Relaxed structures from a DFT study of an adlayer of dmap on Ni(111)

They can include metastable forms and reference structures, such as a clean host or a free molecule. Learned potentials proposed many of the starting structures, and made any amorphous part.

A slab (C15H36N3Ni64O3, net moment 40.6 μB), relaxed in rev-vdW-DF2 with the first 32 atoms held:
121
Lattice="9.8909 0 0 -4.9455 8.5658 0 0 0 27.5" pbc="T T F"
Ni 0 0 6
Ni 2.473 0 6
Ni 4.946 0 6
Ni 7.418 0 6
Ni -1.236 2.141 6
Ni 1.236 2.141 6
Ni 3.709 2.141 6
Ni 6.182 2.141 6
Ni -2.473 4.283 6
Ni 0 4.283 6
Ni 2.473 4.283 6
Ni 4.946 4.283 6
Ni -3.709 6.424 6
Ni -1.236 6.424 6
Ni 1.236 6.424 6
Ni 3.709 6.424 6
Ni 0 1.428 8.019
Ni 2.473 1.428 8.019
Ni 4.946 1.428 8.019
Ni 7.418 1.428 8.019
Ni -1.236 3.569 8.019
Ni 1.236 3.569 8.019
Ni 3.709 3.569 8.019
Ni 6.182 3.569 8.019
Ni -2.473 5.71 8.019
Ni 0 5.71 8.019
Ni 2.473 5.71 8.019
Ni 4.946 5.71 8.019
Ni -3.709 7.852 8.019
Ni -1.236 7.852 8.019
Ni 1.236 7.852 8.019
Ni 3.709 7.852 8.019
Ni 1.23 0.709 10.023
Ni 3.717 0.735 10.031
Ni 6.205 0.706 10.035
Ni 8.651 0.698 10.047
Ni 0.004 2.848 10.01
Ni 4.948 2.856 10.02
Ni -1.239 4.991 10.014
Ni 1.267 4.984 10.031
Ni 3.716 4.991 10.022
Ni -2.471 7.131 10.015
Ni -0.009 7.124 10.024
Ni 2.482 7.155 10.04
Ni 2.46 2.841 10.059
Ni 7.44 2.873 10.067
Ni 6.171 4.982 10.077
Ni 4.978 7.141 10.081
Ni 2.495 0.006 11.972
Ni 6.192 2.13 11.978
Ni 8.639 2.143 12.019
Ni 0.026 4.292 11.968
Ni -1.187 6.434 12.027
Ni 1.24 6.415 11.981
Ni 3.705 6.425 11.984
Ni -0.004 8.56 11.974
Ni 1.226 2.131 12.06
Ni 3.72 2.091 12.074
Ni -2.445 4.238 12.114
Ni 2.441 4.303 12.075
Ni 4.963 4.279 12.083
Ni -3.709 6.44 12.103
Ni 4.94 8.51 12.087
Ni 2.43 8.549 12.212
O 3.649 3.512 13.438
O -2.361 5.773 13.445
O -0.122 1.394 13.46
N 7.345 0.049 14.376
H 5.314 0.661 14.435
H 7.178 2.116 14.428
H 1.256 3.509 14.497
H 2.77 6.563 14.466
H 0.647 7.459 14.457
H 4.225 7.567 14.553
H -3.511 7.757 14.648
H -1.22 6.959 14.671
C -0.617 1.71 14.769
H -0.596 2.808 14.832
C 3.362 3.25 14.829
C -2.044 6.236 14.781
C 1.011 8.425 14.835
C 7.795 1.346 14.928
H 3.325 2.148 14.944
C 3.188 7.486 14.892
C 2.023 3.848 15.207
H -0.604 4.706 15.209
H 2.065 4.944 15.154
H 5.463 3.438 15.349
C -3.234 6.957 15.35
H -2.311 4.239 15.487
H 4.489 4.919 15.484
H 5.809 6.271 15.464
H 1.326 1.272 15.624
C -1.578 5.052 15.623
C 4.48 3.838 15.687
C 0.267 1.183 15.898
H 0.977 8.433 15.944
H 7.563 1.371 16.016
H 3.143 7.44 16.002
H 0.064 0.143 16.164
H 1.755 3.564 16.233
H -3.004 7.391 16.333
H 0.095 1.794 16.796
H -0.81 7.335 16.884
H 4.097 1.539 16.953
H 0.506 6.129 17.041
N 4.242 3.633 17.113
N -1.492 5.345 17.055
C -0.527 6.389 17.366
H 5.713 2.109 17.468
C 4.617 2.301 17.553
H -1.919 3.355 17.577
H -0.172 3.759 17.643
H 4.426 5.649 17.665
C -1.198 4.148 17.826
H 5.952 4.739 17.832
C 4.849 4.67 17.937
H -0.511 6.556 18.454
H 4.327 2.16 18.605
H -1.287 4.37 18.901
H 4.61 4.479 18.995

A slab (C15H36N3Ni64O3, net moment 40.6 μB), relaxed in rev-vdW-DF2 with the first 32 atoms held:
121
Lattice="9.8909 0 0 -4.9455 8.5658 0 0 0 27.5" pbc="T T F"
Ni 0 0 6
Ni 2.473 0 6
Ni 4.946 0 6
Ni 7.418 0 6
Ni -1.236 2.141 6
Ni 1.236 2.141 6
Ni 3.709 2.141 6
Ni 6.182 2.141 6
Ni -2.473 4.283 6
Ni 0 4.283 6
Ni 2.473 4.283 6
Ni 4.946 4.283 6
Ni -3.709 6.424 6
Ni -1.236 6.424 6
Ni 1.236 6.424 6
Ni 3.709 6.424 6
Ni 0 1.428 8.019
Ni 2.473 1.428 8.019
Ni 4.946 1.428 8.019
Ni 7.418 1.428 8.019
Ni -1.236 3.569 8.019
Ni 1.236 3.569 8.019
Ni 3.709 3.569 8.019
Ni 6.182 3.569 8.019
Ni -2.473 5.71 8.019
Ni 0 5.71 8.019
Ni 2.473 5.71 8.019
Ni 4.946 5.71 8.019
Ni -3.709 7.852 8.019
Ni -1.236 7.852 8.019
Ni 1.236 7.852 8.019
Ni 3.709 7.852 8.019
Ni 1.236 0.714 10.014
Ni 3.716 0.74 10.031
Ni 6.204 0.704 10.038
Ni 8.647 0.708 10.047
Ni 0.006 2.86 10.05
Ni 4.95 2.856 10.02
Ni -1.228 4.989 10.013
Ni 3.712 4.985 10.029
Ni -2.458 7.131 10.016
Ni -0.004 7.128 10.013
Ni 4.955 7.147 10.02
Ni 2.476 7.154 10.032
Ni 2.461 2.845 10.068
Ni 7.446 2.857 10.058
Ni 1.26 4.967 10.071
Ni 6.177 4.967 10.065
Ni 6.195 2.134 11.974
Ni -1.235 6.444 12.046
Ni 1.256 6.433 11.969
Ni 3.716 6.431 11.97
Ni 6.172 6.433 11.98
Ni -2.442 8.548 11.977
Ni 4.956 8.5 12.029
Ni -0.01 8.556 11.97
Ni 1.257 2.126 12.062
Ni 3.734 2.117 12.069
Ni 8.621 2.127 12.055
Ni 0.035 4.305 12.092
Ni 2.457 4.303 12.127
Ni 4.984 4.299 12.098
Ni 7.419 4.275 12.088
Ni 2.427 8.546 12.223
O -0.053 1.309 13.409
O 3.773 3.558 13.489
O -1.241 5.073 13.457
H 0.255 8.046 14.339
H 5.575 1.218 14.411
N 2.314 8.523 14.386
H 3.211 1.19 14.528
H 6.374 5.721 14.466
H 1.842 6.487 14.529
H 3.577 6.819 14.464
H 5.339 7.547 14.524
H 7.687 1.964 14.727
C 5.867 0.233 14.79
C -0.299 1.015 14.787
C -1.42 5.471 14.831
H 5.028 2.862 14.937
C 3.974 3.179 14.867
H -1.168 6.547 14.893
C 2.628 7.173 14.877
C 8.09 0.99 15.053
H 2.006 2.386 15.065
C 3.04 2.039 15.211
C -2.863 5.263 15.225
C -4.443 8.369 15.244
H 1.57 0.046 15.288
H 6.804 4.185 15.259
H 0.06 1.883 15.372
H -0.663 3.592 15.432
H 0.582 4.86 15.396
H 4.484 5.168 15.523
H 2.752 4.75 15.639
C -0.472 4.643 15.693
C 3.772 4.366 15.804
H 5.769 0.202 15.897
H 2.667 7.165 15.986
H 7.94 0.904 16.154
H -3.074 5.7 16.211
H 5.123 8.032 16.242
H 3.158 1.719 16.257
H 5.231 2.398 17.033
N -0.693 4.801 17.126
H -1.03 6.883 17.104
N 3.874 4.013 17.227
H 0.676 6.437 17.396
H 6.017 3.937 17.499
H -0.334 2.785 17.593
C 5.1 3.321 17.615
C -0.38 6.142 17.593
H 1.133 3.803 17.707
H 2.732 5.676 17.816
C 0.033 3.784 17.878
H 4.501 5.95 17.909
C 3.692 5.195 18.052
H 5.019 3.036 18.675
H -0.554 6.203 18.678
H -0.153 3.92 18.954
H 3.681 4.909 19.115

A slab (C15H36N3Ni64O3, net moment 40.5 μB), relaxed in rev-vdW-DF2 with the first 32 atoms held:
121
Lattice="9.8909 0 0 -4.9455 8.5658 0 0 0 27.5" pbc="T T F"
Ni 0 0 6
Ni 2.473 0 6
Ni 4.946 0 6
Ni 7.418 0 6
Ni -1.236 2.141 6
Ni 1.236 2.141 6
Ni 3.709 2.141 6
Ni 6.182 2.141 6
Ni -2.473 4.283 6
Ni 0 4.283 6
Ni 2.473 4.283 6
Ni 4.946 4.283 6
Ni -3.709 6.424 6
Ni -1.236 6.424 6
Ni 1.236 6.424 6
Ni 3.709 6.424 6
Ni 0 1.428 8.019
Ni 2.473 1.428 8.019
Ni 4.946 1.428 8.019
Ni 7.418 1.428 8.019
Ni -1.236 3.569 8.019
Ni 1.236 3.569 8.019
Ni 3.709 3.569 8.019
Ni 6.182 3.569 8.019
Ni -2.473 5.71 8.019
Ni 0 5.71 8.019
Ni 2.473 5.71 8.019
Ni 4.946 5.71 8.019
Ni -3.709 7.852 8.019
Ni -1.236 7.852 8.019
Ni 1.236 7.852 8.019
Ni 3.709 7.852 8.019
Ni 1.233 0.715 10.021
Ni 3.713 0.734 10.031
Ni 6.201 0.708 10.033
Ni 0.005 2.844 10.021
Ni 4.946 2.853 10.022
Ni -1.236 4.988 10.008
Ni 1.269 4.989 10.03
Ni 3.715 4.989 10.023
Ni -2.473 7.129 10.015
Ni -0.007 7.125 10.02
Ni 4.976 7.115 10.042
Ni 2.486 7.165 10.048
Ni 8.642 0.713 10.061
Ni 2.456 2.841 10.064
Ni 7.445 2.868 10.073
Ni 6.176 4.975 10.078
Ni 2.48 0.002 11.98
Ni 6.198 2.139 11.969
Ni 0.04 4.306 11.957
Ni -1.189 6.436 12.011
Ni 1.25 6.435 11.983
Ni 3.712 6.446 11.993
Ni 4.945 8.5 11.977
Ni -0.007 8.556 11.968
Ni -1.229 2.147 12.087
Ni 1.204 2.087 12.109
Ni 3.705 2.087 12.071
Ni -2.436 4.241 12.108
Ni 2.448 4.311 12.064
Ni 4.963 4.288 12.08
Ni -3.707 6.436 12.118
Ni 7.382 0.021 12.255
O 3.674 3.53 13.414
O -2.31 5.718 13.45
O -0.065 2.057 13.652
H 9.739 0.051 14.217
N 7.165 0.22 14.413
H 5.604 1.644 14.406
H 0.115 8.509 14.357
H 1.684 6.775 14.548
C -0.338 1.065 14.649
H 1.283 3.462 14.598
H -0.818 6.59 14.568
H -2.775 8.019 14.586
C -1.808 6.13 14.75
H 3.433 7.067 14.682
C 5.799 0.634 14.795
H 7.75 2.197 14.789
C 3.432 3.414 14.835
H 2.048 5.031 14.943
C 2.443 7.444 14.973
C 8.085 1.183 15.057
H 3.479 2.333 15.07
C 2.068 3.963 15.177
H -0.782 4.295 15.228
H 4.548 5.196 15.18
H 5.517 3.719 15.35
C -2.748 7.176 15.296
H -3.765 6.769 15.384
H 1.609 1.292 15.587
C 4.528 4.172 15.588
H 7.366 4.296 15.596
C -1.611 4.908 15.648
H 5.698 0.636 15.901
C 0.552 1.251 15.871
H 2.354 7.459 16.081
H 7.978 1.063 16.157
H 1.879 3.842 16.253
H -2.431 7.535 16.285
H 0.294 2.179 16.396
H 0.407 0.409 16.567
H -0.304 7.042 16.704
N 4.265 4.236 17.021
H 0.719 5.614 17.043
N -1.404 5.27 17.054
H 4.582 6.298 17.224
H 3.879 2.179 17.262
C -0.241 6.116 17.291
H 5.572 2.636 17.617
H 6.032 5.335 17.626
C 4.511 2.972 17.692
H 7.674 3.447 17.712
C 4.923 5.356 17.681
H -0.429 3.5 17.782
C -1.356 4.101 17.915
H -0.213 6.394 18.356
H 4.628 5.37 18.742
H 4.258 3.063 18.758
H -1.401 4.416 18.969

A slab (C15H36N3Ni64O3, net moment 40.5 μB), relaxed in rev-vdW-DF2 with the first 32 atoms held:
121
Lattice="9.8909 0 0 -4.9455 8.5658 0 0 0 27.5" pbc="T T F"
Ni 0 0 6
Ni 2.473 0 6
Ni 4.946 0 6
Ni 7.418 0 6
Ni -1.236 2.141 6
Ni 1.236 2.141 6
Ni 3.709 2.141 6
Ni 6.182 2.141 6
Ni -2.473 4.283 6
Ni 0 4.283 6
Ni 2.473 4.283 6
Ni 4.946 4.283 6
Ni -3.709 6.424 6
Ni -1.236 6.424 6
Ni 1.236 6.424 6
Ni 3.709 6.424 6
Ni 0 1.428 8.019
Ni 2.473 1.428 8.019
Ni 4.946 1.428 8.019
Ni 7.418 1.428 8.019
Ni -1.236 3.569 8.019
Ni 1.236 3.569 8.019
Ni 3.709 3.569 8.019
Ni 6.182 3.569 8.019
Ni -2.473 5.71 8.019
Ni 0 5.71 8.019
Ni 2.473 5.71 8.019
Ni 4.946 5.71 8.019
Ni -3.709 7.852 8.019
Ni -1.236 7.852 8.019
Ni 1.236 7.852 8.019
Ni 3.709 7.852 8.019
Ni 1.23 0.708 10.012
Ni 3.713 0.737 10.025
Ni 6.199 0.71 10.031
Ni 0 2.841 10.021
Ni 2.461 2.846 10.044
Ni 4.949 2.86 10.018
Ni -1.237 4.988 10.011
Ni 1.265 4.988 10.026
Ni 3.72 5.002 10.02
Ni -2.474 7.128 10.013
Ni -0.009 7.124 10.019
Ni 2.482 7.164 10.05
Ni 8.644 0.705 10.064
Ni 7.45 2.868 10.084
Ni 6.177 4.982 10.081
Ni 4.978 7.139 10.082
Ni 1.248 2.121 12.034
Ni 6.188 2.142 11.972
Ni 0.033 4.28 11.964
Ni 2.453 4.311 12.041
Ni -1.191 6.429 12.013
Ni 1.238 6.421 11.98
Ni 3.702 6.449 12.001
Ni -2.452 8.565 11.967
Ni -0.018 8.551 11.962
Ni 3.715 2.091 12.063
Ni 8.636 2.132 12.106
Ni -2.431 4.23 12.121
Ni 4.962 4.295 12.077
Ni -3.713 6.443 12.117
Ni 4.943 8.531 12.06
Ni 7.334 0.001 12.254
O 3.663 3.524 13.416
O -2.326 5.722 13.444
O -0.088 1.298 13.5
H 4.893 0.156 14.344
H 5.618 1.788 14.41
H 1.196 3.313 14.436
N 7.015 0.201 14.455
H 1.809 4.964 14.641
H -0.829 6.5 14.623
H 1.301 6.83 14.595
H -2.76 7.999 14.587
H 3.067 6.916 14.728
H 4.641 8.208 14.697
C 9.46 0.734 14.786
C 5.694 0.762 14.801
H 7.829 2.103 14.793
C 3.316 3.458 14.814
C -1.845 6.086 14.762
C 1.896 3.936 15.011
C 2.132 7.41 15.019
C 8.017 1.064 15.112
H 3.405 2.395 15.111
H 4.373 5.291 15.099
H -0.918 4.202 15.248
C -2.75 7.164 15.307
H -3.775 6.779 15.408
H 5.32 3.851 15.53
H 7.208 4.256 15.483
H 1.521 1.234 15.591
C 4.309 4.313 15.607
C -1.754 4.831 15.632
H 5.565 0.776 15.906
C 0.471 1.24 15.903
H 1.629 3.919 16.076
H 2.044 7.435 16.126
H 7.858 1.002 16.211
H 0.199 2.259 16.202
H -2.417 7.526 16.29
H 0.364 0.584 16.782
H -0.39 6.821 16.849
N 3.901 4.52 16.992
N -1.637 5.127 17.06
H 4.435 6.547 17.072
H 0.501 5.319 17.23
H 3.308 2.529 17.356
C -0.442 5.88 17.415
H 7.251 3.36 17.591
C 4.627 5.614 17.625
H 5.728 5.464 17.663
H 5.004 2.869 17.815
H -0.863 3.252 17.771
C 3.975 3.297 17.776
C -1.741 3.927 17.873
H -0.481 6.133 18.486
H 4.256 5.747 18.653
H 3.651 3.5 18.807
H -1.827 4.207 18.935

A slab (C20H48N4Ni64O4, net moment 40.8 μB), relaxed in rev-vdW-DF2 with the first 32 atoms held:
140
Lattice="9.8909 0 0 -4.9455 8.5658 0 0 0 27.5" pbc="T T F"
Ni 0 0 6
Ni 2.473 0 6
Ni 4.946 0 6
Ni 7.418 0 6
Ni -1.236 2.141 6
Ni 1.236 2.141 6
Ni 3.709 2.141 6
Ni 6.182 2.141 6
Ni -2.473 4.283 6
Ni 0 4.283 6
Ni 2.473 4.283 6
Ni 4.946 4.283 6
Ni -3.709 6.424 6
Ni -1.236 6.424 6
Ni 1.236 6.424 6
Ni 3.709 6.424 6
Ni 0 1.428 8.019
Ni 2.473 1.428 8.019
Ni 4.946 1.428 8.019
Ni 7.418 1.428 8.019
Ni -1.236 3.569 8.019
Ni 1.236 3.569 8.019
Ni 3.709 3.569 8.019
Ni 6.182 3.569 8.019
Ni -2.473 5.71 8.019
Ni 0 5.71 8.019
Ni 2.473 5.71 8.019
Ni 4.946 5.71 8.019
Ni -3.709 7.852 8.019
Ni -1.236 7.852 8.019
Ni 1.236 7.852 8.019
Ni 3.709 7.852 8.019
Ni 1.236 0.717 10.006
Ni 3.709 0.717 10.001
Ni 6.184 0.718 10.012
Ni 8.655 0.716 10.006
Ni -1.236 4.996 10.007
Ni 1.239 4.999 10.016
Ni 3.709 5 10.012
Ni 6.183 4.999 10.015
Ni 0.007 2.825 10.078
Ni 4.953 2.827 10.079
Ni 2.476 2.871 10.061
Ni 7.421 2.869 10.061
Ni -2.472 7.145 10.051
Ni 0.006 7.107 10.076
Ni 4.952 7.108 10.08
Ni 2.475 7.151 10.057
Ni 2.465 0.001 11.99
Ni 7.421 0.015 12.013
Ni -2.478 4.304 12.024
Ni 0.004 4.268 11.972
Ni 2.473 4.304 12.036
Ni 4.947 4.27 11.976
Ni 0.004 8.553 11.962
Ni 4.949 8.554 11.97
Ni -1.201 2.152 12.086
Ni 1.21 2.158 12.105
Ni 3.741 2.157 12.081
Ni 6.156 2.162 12.113
Ni -1.209 6.425 12.08
Ni 1.206 6.442 12.106
Ni 3.738 6.443 12.09
Ni 6.151 6.439 12.114
O 2.533 1.345 13.428
O 7.465 1.381 13.459
O -2.432 5.695 13.491
O 2.507 5.714 13.474
H -0.739 7.882 14.076
H -0.696 3.757 14.161
H 4.913 0.942 14.323
H 4.566 4.187 14.274
H 4.497 8.386 14.285
C 4.196 0.209 14.731
H -0.112 5.37 14.66
H 4.78 5.895 14.734
C 2.826 0.854 14.754
C 7.617 0.866 14.806
C -2.239 5.137 14.816
C 2.745 5.237 14.821
H 2.157 4.316 14.933
H 6.9 4.339 14.91
C -0.832 4.572 14.899
H 2.05 8.524 14.85
H 2.038 0.121 15.003
C 9.079 0.538 15.048
H -0.202 1.453 14.979
C 4.228 4.974 14.979
H 6.063 2.189 15.483
H 3.617 2.691 15.459
H 1.845 2.571 15.619
C 2.8 2.016 15.742
H 7.718 2.783 15.712
H 1.225 6.523 15.689
H -1.795 7.023 15.714
H -0.42 8.478 15.733
C 7.079 1.901 15.814
H 2.886 7.13 15.814
H -0.611 4.183 15.903
C -2.469 6.188 15.916
C 2.268 6.229 15.895
H -3.511 6.577 15.851
H 9.231 0.088 16.041
H 4.471 4.663 16.004
N 2.992 1.599 17.133
H 6.632 3.913 17.102
H 1.176 0.541 17.197
N 7.037 1.575 17.228
N 2.402 5.663 17.243
H 5.148 0.657 17.32
H 0.368 5.093 17.344
N -2.136 5.701 17.257
H 1.56 8.065 17.363
H 4.71 2.773 17.497
H 4.298 6.54 17.486
H -1.058 2.564 17.626
C 6.174 0.504 17.674
C 1.714 1.314 17.762
H 1.075 2.221 17.809
C 6.808 4.739 17.794
H -1.344 7.583 17.809
C 3.708 2.606 17.916
H 3.172 3.573 17.936
H 8.914 0.814 17.969
C 8.254 1.704 17.992
H 5.834 5.206 18.04
C 1.184 5.426 17.995
C 3.42 6.264 18.084
C -1.986 6.788 18.211
H 0.832 6.332 18.534
H -2.966 7.242 18.479
H 3.067 7.171 18.62
H 7.213 4.309 18.725
H 6.142 0.513 18.777
H 1.867 0.946 18.788
H 1.359 4.645 18.757
H 3.837 2.236 18.946
H 3.748 5.543 18.853
H 8.003 1.89 19.052
H -1.539 6.401 19.141

A slab (C20H48N4Ni64O4, net moment 40.8 μB), relaxed in rev-vdW-DF2 with the first 32 atoms held:
140
Lattice="9.8909 0 0 -4.9455 8.5658 0 0 0 27.5" pbc="T T F"
Ni 0 0 6
Ni 2.473 0 6
Ni 4.946 0 6
Ni 7.418 0 6
Ni -1.236 2.141 6
Ni 1.236 2.141 6
Ni 3.709 2.141 6
Ni 6.182 2.141 6
Ni -2.473 4.283 6
Ni 0 4.283 6
Ni 2.473 4.283 6
Ni 4.946 4.283 6
Ni -3.709 6.424 6
Ni -1.236 6.424 6
Ni 1.236 6.424 6
Ni 3.709 6.424 6
Ni 0 1.428 8.019
Ni 2.473 1.428 8.019
Ni 4.946 1.428 8.019
Ni 7.418 1.428 8.019
Ni -1.236 3.569 8.019
Ni 1.236 3.569 8.019
Ni 3.709 3.569 8.019
Ni 6.182 3.569 8.019
Ni -2.473 5.71 8.019
Ni 0 5.71 8.019
Ni 2.473 5.71 8.019
Ni 4.946 5.71 8.019
Ni -3.709 7.852 8.019
Ni -1.236 7.852 8.019
Ni 1.236 7.852 8.019
Ni 3.709 7.852 8.019
Ni 1.244 0.717 10.016
Ni 3.712 0.716 10.01
Ni 6.186 0.713 10.01
Ni 8.659 0.712 10.005
Ni -1.234 4.998 10.005
Ni 1.24 4.998 10.013
Ni 3.714 4.997 10.005
Ni 6.188 4.997 10.009
Ni 0.009 2.823 10.08
Ni 4.957 2.823 10.077
Ni 2.478 2.869 10.059
Ni 7.425 2.861 10.055
Ni 0.011 7.107 10.079
Ni 2.478 7.145 10.055
Ni 4.957 7.107 10.074
Ni -2.466 7.153 10.061
Ni 2.481 0.02 12.035
Ni 7.42 0.003 12.005
Ni -2.468 4.277 12.005
Ni 0.01 4.266 11.969
Ni 2.478 4.309 12.017
Ni 4.957 4.264 11.969
Ni -4.93 8.548 11.967
Ni 0.007 8.549 11.974
Ni -1.199 2.137 12.09
Ni 6.163 2.144 12.103
Ni 1.215 2.162 12.113
Ni 3.745 2.155 12.085
Ni -1.199 6.435 12.084
Ni 1.215 6.438 12.111
Ni 3.753 6.429 12.079
Ni 6.166 6.438 12.1
O -2.412 5.632 13.434
O 7.486 1.335 13.472
O 2.525 1.428 13.477
O 2.556 5.698 13.492
H 4.495 3.887 14.14
H -0.553 3.791 14.178
H 4.301 7.943 14.154
H -0.384 8.421 14.282
H -0.038 5.473 14.514
H -0.057 1.017 14.56
H 4.891 5.54 14.713
C 7.717 0.783 14.79
C 2.754 0.936 14.821
H 4.808 1.558 14.754
H 2.122 4.211 14.816
C -0.714 4.664 14.842
C 2.791 5.085 14.781
C -2.139 5.165 14.773
H 2.155 0.02 14.918
C 9.126 0.226 14.854
C 4.245 4.665 14.891
H 2.027 8.543 14.918
C 4.232 0.648 14.985
H 7.03 4.357 14.985
H -1.552 7.05 15.533
H 8.24 2.664 15.634
H -3.311 6.784 15.613
H 1.223 2.195 15.681
H 6.497 2.307 15.748
H 2.872 2.832 15.834
C -2.322 6.307 15.771
H 1.423 6.438 15.799
C 2.269 1.921 15.899
C 7.517 1.87 15.85
H 4.449 4.264 15.894
H -0.468 4.39 15.873
H 4.431 8.452 15.869
H 4.458 0.328 16.011
C 2.439 6.015 15.958
H 3.153 6.846 15.953
H 1.096 3.83 16.936
H 1.724 8.183 17.065
N 2.395 1.357 17.248
N 7.782 1.406 17.212
H 5.891 4.876 17.247
N 2.568 5.311 17.238
N -2.148 5.882 17.165
H 0.364 0.779 17.348
H 4.266 2.287 17.474
H -0.42 7.046 17.482
C 6.76 0.499 17.708
C 1.368 4.608 17.656
H 5.771 0.987 17.771
H -1.301 3.284 17.756
H 0.501 5.281 17.785
C 6.462 5.631 17.802
H 5.849 6.556 17.855
C -1.398 6.859 17.949
C 1.178 1.116 17.999
H 3.813 6.832 18.007
H -1.921 7.83 18.02
C 3.421 1.95 18.086
C 7.9 2.522 18.141
H 6.92 3.017 18.32
C 3.091 6.083 18.356
H 0.82 2.017 18.538
H 1.552 4.12 18.623
H 7.033 0.163 18.718
H 3.061 2.824 18.668
H 1.353 0.336 18.762
H 3.794 1.208 18.814
H 6.614 5.263 18.829
H 2.298 6.612 18.924
H -1.222 6.461 18.961
H 8.272 2.157 19.112
H 3.604 5.409 19.064

A slab (C20H48N4Ni64O4, net moment 41.1 μB), relaxed in rev-vdW-DF2 with the first 32 atoms held:
140
Lattice="9.8909 0 0 -4.9455 8.5658 0 0 0 27.5" pbc="T T F"
Ni 0 0 6
Ni 2.473 0 6
Ni 4.946 0 6
Ni 7.418 0 6
Ni -1.236 2.141 6
Ni 1.236 2.141 6
Ni 3.709 2.141 6
Ni 6.182 2.141 6
Ni -2.473 4.283 6
Ni 0 4.283 6
Ni 2.473 4.283 6
Ni 4.946 4.283 6
Ni -3.709 6.424 6
Ni -1.236 6.424 6
Ni 1.236 6.424 6
Ni 3.709 6.424 6
Ni 0 1.428 8.019
Ni 2.473 1.428 8.019
Ni 4.946 1.428 8.019
Ni 7.418 1.428 8.019
Ni -1.236 3.569 8.019
Ni 1.236 3.569 8.019
Ni 3.709 3.569 8.019
Ni 6.182 3.569 8.019
Ni -2.473 5.71 8.019
Ni 0 5.71 8.019
Ni 2.473 5.71 8.019
Ni 4.946 5.71 8.019
Ni -3.709 7.852 8.019
Ni -1.236 7.852 8.019
Ni 1.236 7.852 8.019
Ni 3.709 7.852 8.019
Ni 8.651 0.711 10.024
Ni 0.016 2.838 10.026
Ni 2.477 2.84 10.017
Ni 7.422 2.864 10.028
Ni -1.249 5 10.048
Ni 1.257 4.989 10.013
Ni 6.181 4.991 10.018
Ni -2.469 7.149 10.007
Ni 0 7.139 10.007
Ni 2.479 7.149 10.02
Ni 4.952 7.154 10.014
Ni 1.246 0.707 10.104
Ni 3.72 0.723 10.062
Ni 6.191 0.687 10.086
Ni 4.941 2.847 10.054
Ni 3.729 4.973 10.056
Ni 6.193 2.112 11.991
Ni -1.235 2.179 11.986
Ni -0.01 4.296 11.964
Ni 2.464 4.283 12.04
Ni -1.226 6.4 12.008
Ni 1.269 6.41 11.96
Ni 3.711 6.4 11.956
Ni 6.155 6.453 11.957
Ni 4.998 0.009 12.092
Ni 9.868 0.022 12.088
Ni 1.221 2.156 12.106
Ni 3.725 2.169 12.103
Ni -2.466 4.298 12.099
Ni 5.006 4.29 12.125
Ni -2.505 8.56 12.081
Ni 2.486 8.556 12.175
O -1.188 7.778 13.4
O 2.494 2.906 13.517
O 8.708 0.242 13.654
O 6.309 4.466 13.698
H 0.27 5.747 14.147
H -1.413 2.963 14.193
H 4.108 4.89 14.297
H -3.849 7.271 14.322
H 2.398 5.385 14.375
H 1.177 7.228 14.585
H 1.074 0.436 14.737
H 3.697 7.038 14.735
H 6.132 2.721 14.814
C -0.953 7.397 14.775
C 4.088 8.061 14.842
C 2.724 3.345 14.884
C 6.597 3.725 14.912
C 3.175 4.783 14.866
C 0.32 6.59 14.862
C -1.798 3.575 15.028
H -1.331 4.567 14.985
C -4.292 8.019 15.002
H 4.798 0.77 15.097
H 0.634 3.669 15.141
H -1.821 6.785 15.08
H 3.52 2.692 15.284
C 4.103 0.093 15.63
H 3.116 0.6 15.688
C 1.445 3.216 15.727
H 5.683 5.466 15.76
H 7.276 0.194 15.914
H 1.188 2.144 15.878
H 3.319 5.167 15.881
H 0.492 6.198 15.872
H -1.505 3.09 15.962
H -4.014 7.771 16.036
C 8.369 0.139 16.074
H 8.743 1.171 16.148
C 5.974 4.474 16.129
H 5.04 3.957 16.426
H 5.755 1.569 16.906
N -0.28 8.363 16.942
N 1.557 3.934 17.002
H 2.293 6.499 17
H -0.453 4.594 17.075
N 6.803 4.712 17.325
H -1.513 6.69 17.311
N 3.766 7.979 17.302
H 3.516 3.307 17.433
C 5.17 0.97 17.614
H 7.455 2.706 17.59
H 5.879 6.598 17.614
C 0.296 4.095 17.7
C 2.762 7.062 17.812
C -1.186 7.621 17.795
C 2.521 3.326 17.893
H 0.226 0.824 17.972
H 4.371 1.606 18.04
H -0.126 3.125 18.043
H -2.092 8.213 18.064
H 2.247 2.28 18.169
C 7.012 3.532 18.155
C 6.133 5.694 18.176
C 9.277 0.227 18.357
H 5.833 0.681 18.446
H 1.957 7.571 18.383
H 3.242 6.338 18.491
H 6.06 3.176 18.607
H 0.461 4.718 18.595
H 5.187 5.286 18.599
H -0.67 7.353 18.732
H 8.542 0.924 18.824
H 2.592 3.912 18.822
H 7.694 3.787 18.98
H -3.103 5.958 19.022
H 4.718 8.143 19.159
